Relaxed structures: Pnma SrRuO3(010) on R-3c LaAlO3(01-12)

1 cell of SrRuO3(010) on 1 of LaAlO3(01-12), with [100] along [01-1-1]; the film is strained by −3.5% and −3.9% in the plane and +4.1% along its normal. The learned potential PET-MAD placed the film on the substrate, for up to three pairs of terminations. DFT then relaxed up to 6 Å on each side of the interface, with the rest of the substrate held and the rest of the film rigid, and the same atoms of each slab alone.

The strained slab of Pnma SrRuO3(010) alone (18 O, 6 Ru and 6 Sr atoms), relaxed in r2SCAN+rVV10:
30
Lattice="5.3394 0 0 0 5.3496 0 0 0 24" pbc="T T F"
O 3.905 1.275 6.816
O 1.235 1.619 6.816
Ru 0.069 0.156 7.118
Ru 2.739 2.737 7.118
O 4.229 3.974 7.256
O 1.559 4.27 7.255
Sr 2.856 0.064 9.021
Sr 0.187 2.83 9.021
O 0.093 0.397 9.088
O 2.761 2.497 9.088
O 4.341 3.846 10.916
O 1.671 4.397 10.916
Ru 0.062 0.101 11.131
Ru 2.732 2.792 11.131
O 3.797 1.171 11.291
O 1.127 1.722 11.291
Sr 2.603 0.127 13.138
Sr 5.272 2.766 13.138
O 2.741 3.079 13.138
O 0.072 5.163 13.138
O 3.901 1.291 14.946
O 1.231 1.602 14.946
Ru 0.052 0.109 15.18
Ru 2.722 2.784 15.18
O 4.213 3.966 15.414
O 1.543 4.277 15.414
Sr 2.841 0.091 17.222
O 0.033 0.405 17.222
O 2.702 2.488 17.222
Sr 0.171 2.801 17.222

The strained slab of Pnma SrRuO3(010) alone (18 O, 6 Ru and 6 Sr atoms), relaxed in r2SCAN+rVV10:
30
Lattice="5.3394 0 0 0 5.3496 0 0 0 24" pbc="T T F"
O 2.719 0.497 6.785
O 0.049 2.985 6.786
Sr 5.308 0.416 6.908
Sr 2.639 3.067 6.908
O 3.778 4.124 8.709
O 1.109 4.708 8.709
Ru 2.734 0.399 8.819
Ru 0.065 3.083 8.819
O 4.367 1.448 8.943
O 1.698 2.034 8.943
O 2.75 0.201 10.874
Sr 0.175 0.428 10.89
Sr 2.844 3.054 10.89
O 0.081 3.282 10.874
O 4.23 1.586 12.669
O 1.56 1.897 12.669
Ru 2.739 0.404 12.904
Ru 0.069 3.079 12.904
O 3.918 4.26 13.138
O 1.248 4.571 13.138
Sr 5.289 0.386 14.946
O 2.758 0.699 14.946
O 0.089 2.783 14.946
Sr 2.62 3.096 14.946
O 3.918 4.26 16.753
O 1.248 4.571 16.753
Ru 2.739 0.404 16.987
Ru 0.069 3.079 16.987
O 4.23 1.586 17.222
O 1.56 1.897 17.222
